Relaxed point defects in MgB2C2 (Cmce)

Each is one defect in a periodic cell, named by the atoms that it adds and removes. Nearby atoms may have rearranged, and its site needn't be the most stable one. Unless it was free, the lattice is the bulk crystal's, which may come from another functional.

One C vacancy (B48C47Mg24, charge +2), loosely relaxed in r2SCAN+rVV10:
119
Lattice="-5.4386 -4.7126 7.3846 -5.4386 4.7126 -7.3846 0 -9.4252 -7.3846" pbc="T T T"
C -5.438 -5.453 -13.079
B -5.438 -3.871 -13.124
Mg -5.439 -2.655 -11.151
Mg -5.44 -6.775 -10.986
C -6.795 -1.652 -9.436
C -4.092 -1.65 -9.432
B -5.443 -0.832 -9.438
C -5.443 0.753 -9.416
B -6.838 -3.217 -9.27
B -4.047 -3.217 -9.266
B -6.837 -7.924 -9.193
B -4.049 -7.924 -9.195
B -8.163 -5.607 -9.235
B -2.724 -5.608 -9.233
C -5.443 -3.961 -9.067
C -6.795 -6.362 -9.03
C -4.092 -6.362 -9.03
B -5.443 -5.544 -9.032
Mg -5.439 -2.096 -7.5
Mg -9.225 -9.414 -7.391
Mg -1.653 -9.411 -7.391
Mg -7.086 -4.726 -7.399
Mg -3.796 -4.728 -7.397
Mg -5.437 -7.345 -7.308
Mg -5.439 2.096 -7.321
C -9.523 -7.764 -5.741
C -1.353 -7.767 -5.744
C -5.439 -5.455 -5.681
B -5.439 -3.88 -5.725
C -6.787 -3.056 -5.724
C -4.09 -3.053 -5.729
B -9.484 -6.204 -5.591
B -1.394 -6.205 -5.588
B -6.804 -1.501 -5.584
B -4.073 -1.499 -5.587
C -8.156 -10.106 -5.544
C -2.718 -10.109 -5.542
B -8.156 -8.521 -5.542
B -2.723 -8.523 -5.542
B -6.829 -6.205 -5.491
B -4.049 -6.201 -5.487
C -8.16 -5.386 -5.538
C -2.714 -5.384 -5.535
B -8.139 -3.821 -5.542
B -2.74 -3.821 -5.541
C -8.145 -0.662 -5.535
C -2.73 -0.661 -5.533
B -6.831 3.226 -5.503
B -4.047 3.228 -5.5
C -5.437 -10.177 -5.414
C -5.438 -0.74 -5.408
B -5.438 0.837 -5.355
B -5.437 -8.585 -5.347
C -6.788 -7.771 -5.335
C -4.084 -7.766 -5.335
C -6.789 1.651 -5.347
C -4.086 1.655 -5.344
Mg -5.441 -2.643 -3.752
Mg -7.102 -9.415 -3.686
Mg -3.781 -9.42 -3.689
Mg -9.211 -4.747 -3.671
Mg -1.666 -4.741 -3.67
Mg -7.073 0.019 -3.665
Mg -3.81 0.014 -3.665
Mg -5.441 -6.799 -3.599
C -6.797 -11.074 -2.057
C -4.092 -11.072 -2.058
B -5.444 -10.254 -2.052
C -6.798 -1.648 -2.058
C -4.091 -1.646 -2.055
B -5.444 -0.828 -2.059
C -5.443 -8.672 -2.008
C -5.443 0.753 -2.018
B -6.838 -12.637 -1.886
B -4.048 -12.636 -1.885
B -6.837 -3.212 -1.887
B -4.05 -3.212 -1.884
C -8.163 -8.742 -1.842
C -2.723 -8.742 -1.845
B -6.84 -7.929 -1.802
B -4.047 -7.929 -1.808
B -8.164 -5.61 -1.828
B -2.722 -5.609 -1.831
C -8.161 -4.03 -1.836
C -2.725 -4.028 -1.836
B -9.486 -3.214 -1.814
B -1.399 -3.214 -1.81
B -8.163 -0.892 -1.849
B -2.724 -0.891 -1.846
C -8.162 0.686 -1.85
C -2.724 0.685 -1.848
C -5.443 -3.96 -1.69
C -6.798 -6.364 -1.621
C -4.089 -6.363 -1.626
B -5.443 -5.544 -1.632
C -1.356 -1.65 -1.646
C -9.53 -1.649 -1.648
Mg -5.439 -11.514 -0.102
Mg -5.441 -2.042 -0.119
Mg -5.442 -7.37 0.034
Mg -7.077 -4.699 -0.014
Mg -3.808 -4.701 -0.015
B -5.437 -3.793 1.607
C -4.087 -3.079 1.649
C -6.786 -3.081 1.66
B -2.703 -3.798 1.843
B -6.828 -1.482 1.802
B -4.049 -1.483 1.798
B -7.046 -6.315 1.932
B -3.833 -6.313 1.93
B -8.173 -3.797 1.851
C -5.438 -10.156 1.97
B -5.438 -8.608 2.023
C -6.77 -7.773 2.035
C -4.107 -7.772 2.035
Mg -5.442 -2.632 3.637
Mg -5.439 -6.828 3.828
B -5.443 -5.536 5.735
C -5.443 -3.957 5.702

One C vacancy (B48C47Mg24, charge +1, atomic moments summing to 0.4 μB), loosely relaxed in r2SCAN+rVV10:
119
Lattice="-5.4386 -4.7126 7.3846 -5.4386 4.7126 -7.3846 0 -9.4252 -7.3846" pbc="T T T"
C -5.435 -5.454 -13.053
B -5.436 -3.875 -13.11
Mg -5.44 -2.639 -11.155
Mg -5.44 -6.781 -10.989
C -6.797 -1.65 -9.44
C -4.094 -1.649 -9.435
B -5.445 -0.83 -9.436
C -5.445 0.755 -9.406
B -6.839 -3.216 -9.276
B -4.05 -3.215 -9.272
B -6.838 -7.924 -9.186
B -4.052 -7.924 -9.19
B -8.166 -5.609 -9.231
B -2.724 -5.609 -9.236
C -5.445 -3.961 -9.07
C -6.797 -6.362 -9.024
C -4.093 -6.361 -9.029
B -5.445 -5.543 -9.032
Mg -5.44 -2.087 -7.495
Mg -9.229 -9.421 -7.379
Mg -1.652 -9.417 -7.38
Mg -7.087 -4.72 -7.398
Mg -3.795 -4.722 -7.398
Mg -5.441 -7.34 -7.304
Mg -5.443 2.097 -7.304
C -9.521 -7.771 -5.735
C -1.351 -7.772 -5.734
C -5.437 -5.453 -5.689
B -5.438 -3.875 -5.735
C -6.79 -3.051 -5.735
C -4.085 -3.05 -5.738
B -9.484 -6.207 -5.586
B -1.39 -6.207 -5.583
B -8.149 -3.811 -5.554
B -2.729 -3.812 -5.555
B -6.815 -1.492 -5.588
B -4.061 -1.491 -5.593
C -8.151 -10.113 -5.542
C -2.718 -10.115 -5.539
B -8.151 -8.528 -5.54
B -2.721 -8.529 -5.537
B -6.831 -6.201 -5.495
B -4.045 -6.2 -5.492
C -8.162 -5.383 -5.539
C -2.712 -5.382 -5.539
C -8.152 -0.658 -5.521
C -2.721 -0.659 -5.524
B -6.825 3.221 -5.494
B -4.045 3.223 -5.49
C -5.434 -10.181 -5.411
B -5.435 -8.59 -5.351
C -5.437 -0.738 -5.415
B -5.435 0.839 -5.351
C -6.788 -7.771 -5.338
C -4.082 -7.769 -5.339
C -6.784 1.653 -5.348
C -4.083 1.656 -5.339
Mg -5.442 -2.631 -3.765
Mg -7.091 -9.425 -3.69
Mg -3.79 -9.432 -3.692
Mg -9.235 -4.725 -3.685
Mg -1.644 -4.72 -3.684
Mg -7.085 0.021 -3.666
Mg -3.798 0.015 -3.668
Mg -5.441 -6.803 -3.611
C -6.798 -11.077 -2.056
C -4.095 -11.075 -2.052
C -6.801 -1.647 -2.057
C -4.091 -1.644 -2.054
B -5.446 -0.828 -2.052
B -5.445 -10.257 -2.05
C -5.445 -8.674 -2.014
C -5.445 0.754 -2.011
B -6.84 -12.639 -1.876
B -4.05 -12.639 -1.872
C -2.725 -8.743 -1.85
B -2.725 -5.606 -1.854
C -2.727 -4.027 -1.851
B -6.838 -3.213 -1.899
B -4.052 -3.212 -1.897
C -8.165 -8.742 -1.85
B -6.84 -7.928 -1.812
B -4.049 -7.928 -1.818
B -8.165 -5.607 -1.848
C -8.163 -4.028 -1.849
B -9.489 -3.214 -1.804
B -1.4 -3.214 -1.803
B -8.167 -0.893 -1.837
B -2.723 -0.892 -1.835
C -8.165 0.685 -1.839
C -2.726 0.684 -1.838
C -4.092 -6.362 -1.655
B -5.444 -5.542 -1.657
C -5.445 -3.961 -1.717
C -6.798 -6.363 -1.649
C -1.358 -1.651 -1.622
C -9.533 -1.65 -1.623
Mg -5.44 -11.513 -0.09
Mg -5.439 -2.073 -0.112
Mg -5.439 -7.347 0.047
Mg -7.081 -4.711 -0.015
Mg -3.797 -4.714 -0.015
B -5.434 -3.843 1.618
C -6.783 -3.092 1.658
C -4.084 -3.091 1.651
B -2.701 -3.804 1.844
B -6.823 -1.496 1.803
B -4.048 -1.497 1.799
B -8.168 -3.803 1.851
C -5.437 -10.168 1.982
B -5.437 -8.603 2.015
C -6.761 -7.767 2.01
C -4.113 -7.764 2.007
B -6.987 -6.281 1.957
B -3.895 -6.273 1.957
Mg -5.442 -2.665 3.63
Mg -5.437 -6.788 3.817
C -5.446 -3.958 5.72
B -5.445 -5.539 5.761

One Mg vacancy (B48C48Mg23, charge -2), loosely relaxed in r2SCAN+rVV10:
119
Lattice="-5.4386 -4.7126 7.3846 -5.4386 4.7126 -7.3846 0 -9.4252 -7.3846" pbc="T T T"
C -5.431 -5.465 -13.089
B -5.433 -3.881 -13.139
Mg -5.436 -2.6 -11.176
Mg -5.435 -6.79 -10.99
C -6.804 -1.652 -9.553
C -4.077 -1.653 -9.552
B -5.439 -0.874 -9.402
C -5.442 0.729 -9.357
B -6.82 -3.196 -9.324
B -4.063 -3.197 -9.32
B -6.832 -7.921 -9.176
B -4.047 -7.923 -9.179
B -8.153 -5.595 -9.212
B -2.727 -5.593 -9.212
C -5.443 -3.968 -9.177
B -5.438 -5.527 -9.07
C -6.792 -6.357 -9.03
C -4.087 -6.358 -9.031
Mg -3.86 -4.55 -7.389
Mg -7.014 -4.546 -7.39
Mg -5.436 -7.281 -7.312
Mg -5.437 2.032 -7.298
C -9.517 -7.778 -5.78
C -1.348 -7.779 -5.775
C -5.432 -5.456 -5.705
B -5.434 -3.855 -5.693
B -8.15 -8.534 -5.563
B -2.714 -8.534 -5.559
B -9.474 -6.207 -5.627
B -1.391 -6.207 -5.623
C -8.15 -5.398 -5.571
C -2.715 -5.398 -5.57
C -6.784 -3.068 -5.629
C -4.082 -3.067 -5.632
B -6.791 -1.511 -5.558
B -4.074 -1.511 -5.566
C -8.153 -10.113 -5.544
C -2.711 -10.115 -5.545
B -6.826 -6.204 -5.531
B -4.039 -6.205 -5.527
B -8.136 -3.817 -5.503
B -2.73 -3.817 -5.509
C -8.14 -0.693 -5.541
C -2.725 -0.693 -5.54
B -6.823 3.207 -5.507
B -4.042 3.207 -5.504
C -5.432 -10.18 -5.385
B -5.432 -8.595 -5.363
C -6.784 -7.778 -5.363
C -4.079 -7.778 -5.358
C -5.431 -0.747 -5.25
B -5.432 0.819 -5.305
C -6.784 1.647 -5.332
C -4.079 1.648 -5.329
Mg -5.436 -2.61 -3.763
Mg -7.099 -9.415 -3.69
Mg -3.775 -9.421 -3.693
Mg -9.231 -4.738 -3.703
Mg -1.641 -4.733 -3.701
Mg -7.059 -0.02 -3.689
Mg -3.812 -0.024 -3.689
Mg -5.435 -6.786 -3.631
C -6.798 -11.071 -2.044
C -4.086 -11.07 -2.043
B -5.441 -10.258 -2.042
C -5.44 -8.679 -2.001
C -6.793 -1.65 -2.002
C -4.089 -1.649 -1.996
B -5.44 -0.831 -1.993
C -5.44 0.749 -1.967
B -6.834 -12.639 -1.896
B -4.046 -12.639 -1.893
C -8.164 -8.73 -1.852
C -2.718 -8.733 -1.853
B -8.173 -5.62 -1.879
B -2.708 -5.621 -1.882
B -6.833 -3.219 -1.868
B -4.046 -3.219 -1.863
B -6.832 -7.929 -1.808
B -4.048 -7.93 -1.813
C -8.16 -4.032 -1.843
C -2.721 -4.033 -1.843
B -9.489 -3.23 -1.801
B -1.392 -3.227 -1.797
B -8.159 -0.894 -1.838
B -2.722 -0.895 -1.834
C -8.16 0.685 -1.846
C -2.719 0.683 -1.847
C -6.794 -6.367 -1.654
C -4.088 -6.367 -1.657
B -5.44 -5.55 -1.653
C -5.441 -3.97 -1.679
C -9.527 -1.655 -1.654
C -1.353 -1.655 -1.649
Mg -5.436 -11.514 -0.102
Mg -5.435 -2.118 -0.069
Mg -7.12 -4.742 -0.004
Mg -3.753 -4.745 -0.003
Mg -9.235 -0.011 -0.007
Mg -1.637 -0.008 -0.008
Mg -5.438 -7.336 0.081
C -5.433 -5.47 1.693
B -5.431 -3.892 1.657
C -6.784 -3.072 1.662
C -4.079 -3.07 1.656
B -6.826 -1.505 1.813
B -4.04 -1.504 1.807
C -5.432 -10.177 1.939
B -6.833 -6.218 1.89
B -4.033 -6.217 1.894
B -8.154 -3.831 1.856
B -2.711 -3.832 1.854
B -5.432 -8.596 2.019
C -6.784 -7.784 2.05
C -4.08 -7.782 2.053
Mg -5.437 -2.622 3.609
Mg -5.435 -6.833 3.774
B -5.439 -5.552 5.721
C -5.441 -3.966 5.672

One B vacancy (B47C48Mg24, charge -3), loosely relaxed in r2SCAN+rVV10:
119
Lattice="-5.4386 -4.7126 7.3846 -5.4386 4.7126 -7.3846 0 -9.4252 -7.3846" pbc="T T T"
B -5.433 -3.873 -13.154
C -5.433 -5.442 -13.044
Mg -5.441 -2.589 -11.199
Mg -5.438 -6.799 -10.998
C -6.797 -1.657 -9.471
C -4.092 -1.656 -9.47
B -5.444 -0.838 -9.423
B -6.839 -3.219 -9.318
B -4.048 -3.218 -9.316
C -5.443 0.73 -9.269
B -6.835 -7.935 -9.205
B -4.051 -7.935 -9.21
B -8.164 -5.608 -9.24
B -2.722 -5.607 -9.244
B -5.444 -5.541 -9.051
C -5.444 -3.972 -9.133
C -6.797 -6.367 -9.044
C -4.09 -6.366 -9.049
Mg -5.441 -2.096 -7.531
Mg -7.147 -4.655 -7.372
Mg -3.731 -4.659 -7.373
Mg -5.44 -7.285 -7.313
Mg -5.437 2.085 -7.295
C -9.499 -7.787 -5.833
C -1.366 -7.788 -5.818
B -5.433 -3.836 -5.811
C -6.763 -3.009 -5.827
C -4.104 -3.008 -5.835
C -5.432 -5.425 -5.714
B -6.806 -1.443 -5.659
B -4.063 -1.442 -5.666
B -8.139 -8.527 -5.583
B -2.726 -8.526 -5.573
B -9.475 -6.221 -5.594
B -1.39 -6.219 -5.59
C -8.118 -0.62 -5.628
C -2.75 -0.62 -5.635
C -8.146 -10.098 -5.538
C -2.723 -10.098 -5.546
B -6.83 -6.168 -5.519
B -4.035 -6.166 -5.513
C -8.156 -5.36 -5.517
C -2.709 -5.358 -5.524
B -6.827 3.243 -5.488
B -4.042 3.243 -5.483
C -5.434 -10.15 -5.409
B -5.433 -8.568 -5.378
C -6.784 -7.751 -5.384
C -4.08 -7.749 -5.367
B -8.113 -3.724 -5.429
B -2.754 -3.721 -5.438
C -5.434 -0.702 -5.441
B -5.433 0.868 -5.349
C -6.784 1.684 -5.343
C -4.084 1.685 -5.344
C -9.293 -2.894 -4.923
C -1.577 -2.894 -4.926
Mg -9.367 -4.659 -3.756
Mg -1.516 -4.655 -3.753
Mg -5.441 -2.628 -3.82
Mg -7.073 -9.402 -3.702
Mg -3.806 -9.405 -3.702
Mg -7.112 -0.007 -3.737
Mg -3.759 -0.012 -3.741
Mg -5.437 -6.791 -3.63
C -6.797 -11.086 -2.066
C -4.091 -11.085 -2.062
B -5.444 -10.263 -2.057
C -6.797 -1.66 -2.078
C -4.089 -1.659 -2.073
B -5.443 -0.841 -2.063
C -5.444 -8.694 -2.021
C -5.443 0.742 -2.011
B -6.832 -12.649 -1.915
B -4.053 -12.649 -1.912
C -8.154 -8.744 -1.858
C -2.733 -8.745 -1.857
B -8.156 -5.61 -1.922
B -2.73 -5.61 -1.92
B -6.84 -3.236 -1.91
B -4.045 -3.236 -1.904
B -8.165 -0.908 -1.862
B -2.72 -0.908 -1.857
C -8.164 0.676 -1.875
C -2.722 0.674 -1.876
B -6.811 -7.92 -1.805
B -4.076 -7.92 -1.807
C -6.797 -6.366 -1.76
C -4.089 -6.365 -1.761
C -8.163 -4.041 -1.847
C -2.723 -4.04 -1.84
B -9.484 -3.236 -1.757
B -5.443 -5.576 -1.702
C -5.444 -3.978 -1.73
B -1.401 -3.236 -1.75
C -9.525 -1.659 -1.604
C -1.36 -1.661 -1.598
Mg -5.434 -11.53 -0.085
Mg -5.44 -2.144 -0.109
Mg -7.029 -4.856 -0.03
Mg -3.848 -4.862 -0.025
Mg -9.217 -0.014 -0.017
Mg -1.659 -0.007 -0.018
Mg -5.435 -8.326 1.282
C -6.786 -3.042 1.612
C -4.083 -3.042 1.614
B -5.435 -3.888 1.653
C -5.434 -5.44 1.806
B -8.167 -3.778 1.773
B -2.704 -3.779 1.778
B -6.817 -1.487 1.786
B -4.052 -1.487 1.782
B -6.883 -6.157 1.995
B -3.987 -6.156 2
C -5.432 -10.286 2.076
Mg -5.439 -2.633 3.579
Mg -5.439 -6.9 3.77
B -5.443 -5.56 5.737
C -5.443 -3.975 5.658

One B vacancy (B47C48Mg24, charge -2, atomic moments summing to 0.7 μB), loosely relaxed in r2SCAN+rVV10:
119
Lattice="-5.4386 -4.7126 7.3846 -5.4386 4.7126 -7.3846 0 -9.4252 -7.3846" pbc="T T T"
C -5.439 -5.438 -13.059
B -5.434 -3.862 -13.14
Mg -5.435 -2.591 -11.198
Mg -5.44 -6.802 -10.996
C -6.792 -1.655 -9.487
C -4.086 -1.656 -9.488
B -5.438 -0.837 -9.442
B -6.835 -3.221 -9.323
B -4.042 -3.221 -9.316
C -5.437 0.734 -9.312
B -6.829 -7.936 -9.195
B -4.045 -7.937 -9.206
B -8.158 -5.61 -9.235
B -2.718 -5.609 -9.231
C -5.439 -3.969 -9.127
C -6.79 -6.369 -9.038
C -4.085 -6.369 -9.039
B -5.436 -5.545 -9.047
Mg -5.449 -2.088 -7.529
Mg -7.103 -4.676 -7.396
Mg -3.747 -4.663 -7.373
Mg -5.427 -7.307 -7.307
Mg -5.434 2.089 -7.299
C -9.502 -7.785 -5.778
C -1.352 -7.763 -5.778
B -5.436 -3.842 -5.797
C -6.77 -3.021 -5.804
C -4.116 -3.006 -5.833
C -5.426 -5.43 -5.703
B -4.077 -1.44 -5.667
B -8.138 -8.524 -5.553
B -2.72 -8.508 -5.552
B -9.454 -6.204 -5.641
B -1.395 -6.169 -5.615
C -8.138 -5.372 -5.564
B -6.829 -1.456 -5.635
C -8.151 -0.645 -5.578
C -2.764 -0.62 -5.633
C -8.154 -10.095 -5.531
C -2.716 -10.087 -5.544
B -6.817 -6.179 -5.516
B -4.032 -6.168 -5.498
C -2.715 -5.345 -5.525
B -8.117 -3.766 -5.491
B -2.763 -3.715 -5.452
B -6.831 3.239 -5.491
B -4.051 3.242 -5.482
C -5.434 -10.156 -5.398
B -5.43 -8.574 -5.357
C -6.778 -7.755 -5.359
C -5.453 -0.708 -5.445
B -5.448 0.864 -5.353
C -4.079 -7.747 -5.347
C -6.798 1.675 -5.339
C -4.095 1.682 -5.339
C -9.315 -2.949 -5.04
C -1.569 -2.911 -4.957
Mg -5.427 -2.632 -3.809
Mg -7.073 -9.407 -3.685
Mg -3.797 -9.408 -3.691
Mg -9.301 -4.671 -3.749
Mg -1.57 -4.633 -3.736
Mg -7.105 -0.001 -3.718
Mg -3.759 -0.009 -3.735
Mg -5.433 -6.793 -3.608
C -6.793 -11.084 -2.057
C -4.085 -11.084 -2.057
C -6.792 -1.66 -2.074
C -4.084 -1.66 -2.071
B -5.437 -0.842 -2.061
B -5.438 -10.262 -2.041
C -5.439 -8.694 -1.973
C -5.438 0.741 -2.01
B -6.83 -12.649 -1.909
B -4.046 -12.65 -1.904
B -8.149 -5.612 -1.918
B -2.726 -5.61 -1.911
C -8.157 -4.04 -1.859
B -6.832 -3.234 -1.907
B -4.042 -3.233 -1.894
B -8.159 -0.908 -1.855
B -2.715 -0.909 -1.856
C -8.158 0.675 -1.861
C -2.717 0.673 -1.871
C -8.15 -8.744 -1.842
C -2.727 -8.746 -1.849
B -6.81 -7.921 -1.779
B -4.066 -7.921 -1.783
C -2.718 -4.039 -1.831
B -9.479 -3.234 -1.772
B -1.396 -3.233 -1.753
C -6.793 -6.366 -1.731
C -4.082 -6.365 -1.732
B -5.438 -5.576 -1.676
C -5.438 -3.978 -1.712
C -9.522 -1.661 -1.617
C -1.353 -1.661 -1.605
Mg -5.432 -11.543 -0.108
Mg -5.443 -2.135 -0.104
Mg -7.041 -4.834 -0.026
Mg -3.838 -4.834 -0.02
Mg -9.214 -0.011 -0.009
Mg -1.655 -0.005 -0.013
Mg -5.509 -8.247 1.046
C -6.79 -3.039 1.62
C -4.092 -3.042 1.627
B -5.444 -3.885 1.659
C -5.457 -5.445 1.795
B -8.174 -3.776 1.779
B -2.726 -3.79 1.808
B -6.825 -1.483 1.796
B -4.047 -1.478 1.787
C -5.403 -10.259 1.909
B -6.901 -6.161 1.984
B -4.046 -6.177 1.967
Mg -5.438 -2.628 3.591
Mg -5.456 -6.92 3.756
B -5.438 -5.559 5.73
C -5.438 -3.974 5.672

One interstitial C atom (B48C49Mg24, charge +2), loosely relaxed in r2SCAN+rVV10:
121
Lattice="-5.4386 -4.7126 7.3846 -5.4386 4.7126 -7.3846 0 -9.4252 -7.3846" pbc="T T T"
B -5.432 -3.859 -13.122
C -5.433 -5.437 -13.042
Mg -5.442 -2.642 -11.173
Mg -5.438 -6.776 -10.99
C -6.8 -1.663 -9.473
C -4.094 -1.661 -9.47
B -5.446 -0.848 -9.456
C -5.446 0.731 -9.371
B -2.727 -5.621 -9.259
B -6.837 -3.229 -9.303
B -4.054 -3.23 -9.3
B -6.837 -7.935 -9.201
B -4.053 -7.936 -9.202
B -8.165 -5.621 -9.25
C -5.447 -3.975 -9.088
C -6.8 -6.373 -9.033
C -4.092 -6.371 -9.037
B -5.445 -5.556 -9.038
Mg -5.443 -2.088 -7.511
Mg -9.221 -9.417 -7.383
Mg -1.658 -9.413 -7.384
Mg -7.1 -4.711 -7.417
Mg -3.779 -4.72 -7.418
Mg -5.443 -7.347 -7.326
Mg -5.442 2.098 -7.286
B -5.432 -3.86 -5.771
C -6.788 -3.041 -5.761
C -4.073 -3.042 -5.766
C -9.517 -7.752 -5.749
C -1.347 -7.752 -5.749
C -5.431 -5.438 -5.704
C -8.153 -10.091 -5.557
C -2.711 -10.091 -5.553
B -8.152 -8.51 -5.554
B -2.713 -8.51 -5.55
B -9.479 -6.19 -5.605
B -1.384 -6.189 -5.601
C -8.152 -5.377 -5.56
C -2.712 -5.378 -5.558
B -8.146 -3.804 -5.552
B -2.715 -3.806 -5.562
B -6.811 -1.48 -5.605
B -4.052 -1.481 -5.609
C -8.149 -0.66 -5.56
C -2.713 -0.658 -5.554
C -5.431 -10.162 -5.475
B -6.821 -6.19 -5.518
B -4.044 -6.191 -5.517
B -6.824 3.243 -5.486
B -4.041 3.242 -5.484
B -5.432 -8.569 -5.364
C -6.786 -7.759 -5.358
C -4.078 -7.759 -5.36
C -5.431 -0.723 -5.427
B -5.432 0.853 -5.342
C -6.789 1.668 -5.339
C -4.075 1.669 -5.333
Mg -5.445 -2.633 -3.799
Mg -7.099 -9.44 -3.714
Mg -3.775 -9.447 -3.715
Mg -9.221 -4.734 -3.71
Mg -1.657 -4.73 -3.706
Mg -7.091 0.026 -3.686
Mg -3.791 0.02 -3.684
Mg -5.439 -6.813 -3.649
C -6.802 -11.093 -2.083
C -4.092 -11.092 -2.076
B -5.446 -10.279 -2.08
C -6.804 -1.656 -2.093
C -4.088 -1.655 -2.093
B -5.444 -0.838 -2.093
C -5.446 -8.696 -2.046
C -5.446 0.74 -2.027
B -6.839 -12.652 -1.87
B -4.053 -12.654 -1.867
C -8.167 -8.75 -1.882
C -2.725 -8.752 -1.878
B -6.841 -7.939 -1.861
B -4.049 -7.942 -1.862
B -8.164 -5.624 -1.898
B -2.727 -5.624 -1.901
C -8.165 -4.036 -1.885
C -2.725 -4.035 -1.887
B -6.834 -3.221 -1.939
B -4.053 -3.223 -1.941
C -8.166 0.675 -1.851
C -5.445 -3.971 -1.759
B -9.486 -3.233 -1.778
B -1.405 -3.231 -1.776
B -8.166 -0.902 -1.846
B -2.724 -0.902 -1.841
C -2.727 0.676 -1.845
C -6.799 -6.373 -1.711
C -4.094 -6.373 -1.711
B -5.444 -5.555 -1.723
C -9.526 -1.663 -1.593
C -1.365 -1.663 -1.591
Mg -5.435 -2.057 -0.17
Mg -5.439 -11.516 -0.107
Mg -7.13 -4.713 -0.1
Mg -3.751 -4.719 -0.103
Mg -5.444 -7.4 -0.036
C -5.429 -5.456 1.248
B -5.432 -3.789 1.609
C -6.802 -3.037 1.594
C -4.06 -3.037 1.581
B -6.825 -1.466 1.743
B -4.038 -1.468 1.74
B -8.16 -3.789 1.824
B -2.703 -3.79 1.809
C -5.432 -10.136 1.963
B -5.431 -8.569 2.037
C -6.779 -7.753 2.035
B -6.885 -6.215 1.956
B -3.973 -6.217 1.965
C -4.08 -7.753 2.056
C -5.43 -5.276 2.591
Mg -5.444 -2.734 3.66
Mg -5.44 -6.893 3.975
B -5.446 -5.551 5.805
C -5.447 -3.971 5.76

One interstitial C atom (B48C49Mg24, charge +4), loosely relaxed in r2SCAN+rVV10:
121
Lattice="-5.4386 -4.7126 7.3846 -5.4386 4.7126 -7.3846 0 -9.4252 -7.3846" pbc="T T T"
C -5.418 -5.454 -13.07
B -5.41 -3.886 -13.113
Mg -5.405 -2.653 -11.154
Mg -5.443 -6.815 -11.038
C -6.766 -1.662 -9.458
C -4.043 -1.674 -9.387
B -5.417 -0.852 -9.449
C -5.41 0.73 -9.416
B -8.143 -5.62 -9.3
B -6.82 -3.221 -9.318
B -6.833 -7.953 -9.224
B -4.051 -7.96 -9.222
C -6.794 -6.376 -9.086
C -4.104 -6.389 -9.069
B -5.459 -5.576 -9.089
C -5.429 -3.977 -9.117
B -4.07 -3.181 -9.107
B -2.694 -5.808 -9.028
C -2.401 -4.913 -7.608
Mg -5.525 -7.454 -7.359
Mg -7.281 -4.702 -7.391
Mg -4.405 -4.627 -7.361
Mg -5.538 -1.931 -7.413
Mg -5.412 2.075 -7.297
C -2.614 -5.31 -6.237
C -1.322 -7.764 -5.8
C -9.505 -7.77 -5.696
B -4.073 -6.233 -5.702
B -1.306 -6.235 -5.743
C -5.43 -5.437 -5.664
B -5.48 -3.839 -5.657
B -2.716 -3.697 -5.682
C -6.811 -3.047 -5.674
C -4.11 -3.039 -5.72
C -2.7 -10.087 -5.571
B -2.691 -8.528 -5.61
B -4.055 -1.468 -5.563
C -8.142 -10.099 -5.463
B -8.142 -8.526 -5.48
B -9.471 -6.211 -5.534
B -6.829 -6.203 -5.467
C -8.153 -5.385 -5.483
B -8.167 -3.804 -5.486
B -6.849 -1.478 -5.532
C -8.163 -0.661 -5.527
C -2.721 -0.669 -5.542
B -6.814 3.226 -5.515
B -4.032 3.222 -5.466
C -5.411 -10.148 -5.354
C -4.039 -7.733 -5.422
C -5.448 -0.734 -5.365
B -5.422 -8.565 -5.332
C -6.769 -7.758 -5.317
B -5.435 0.846 -5.335
C -6.787 1.667 -5.34
C -4.078 1.659 -5.326
Mg -3.773 -9.428 -3.742
Mg -9.21 -4.699 -3.657
Mg -1.582 -4.654 -3.705
Mg -5.426 -2.596 -3.73
Mg -7.094 -0.006 -3.692
Mg -3.779 -0.011 -3.7
Mg -7.068 -9.465 -3.636
Mg -5.386 -6.752 -3.632
C -4.073 -1.66 -2.062
C -6.762 -11.101 -1.994
C -4.075 -11.09 -2.049
B -5.403 -10.271 -2.015
C -5.428 -8.692 -1.993
C -6.777 -1.669 -2.049
B -5.428 -0.85 -2.046
C -5.439 0.729 -2.004
B -6.812 -12.686 -1.898
B -4.027 -12.675 -1.894
C -2.703 -8.752 -1.928
B -4.02 -7.927 -1.862
B -2.696 -5.613 -1.891
C -2.698 -4.039 -1.895
B -6.809 -3.229 -1.878
B -4.023 -3.222 -1.906
B -2.703 -0.921 -1.852
C -2.707 0.67 -1.856
B -8.127 -5.608 -1.808
C -8.134 -4.05 -1.827
B -9.462 -3.233 -1.8
B -1.369 -3.232 -1.819
B -8.142 -0.925 -1.843
C -8.151 0.658 -1.85
B -6.721 -7.897 -1.69
C -4.06 -6.37 -1.683
B -5.399 -5.541 -1.662
C -5.415 -3.971 -1.692
C -6.757 -6.366 -1.63
C -9.505 -1.676 -1.629
C -1.331 -1.669 -1.645
C -8.086 -8.692 -1.247
Mg -5.274 -11.596 -0.105
Mg -5.433 -2.083 -0.085
Mg -7.06 -4.694 0.022
Mg -3.74 -4.681 -0.02
Mg -9.161 -0.047 0.027
Mg -1.6 -0.029 -0.025
Mg -5.31 -7.27 0.11
B -5.432 -3.866 1.636
C -4.077 -3.042 1.63
C -5.438 -5.45 1.684
C -6.776 -3.044 1.658
B -2.716 -3.795 1.847
B -6.812 -1.482 1.848
B -4.031 -1.48 1.792
B -6.84 -6.187 1.895
B -4.046 -6.185 1.893
B -8.151 -3.798 1.85
C -5.448 -10.162 1.986
B -5.436 -8.581 2.017
C -6.792 -7.768 2.04
C -4.093 -7.766 2.049
Mg -5.381 -2.692 3.592
Mg -5.421 -6.77 3.778
B -5.415 -5.568 5.741
C -5.419 -3.989 5.675
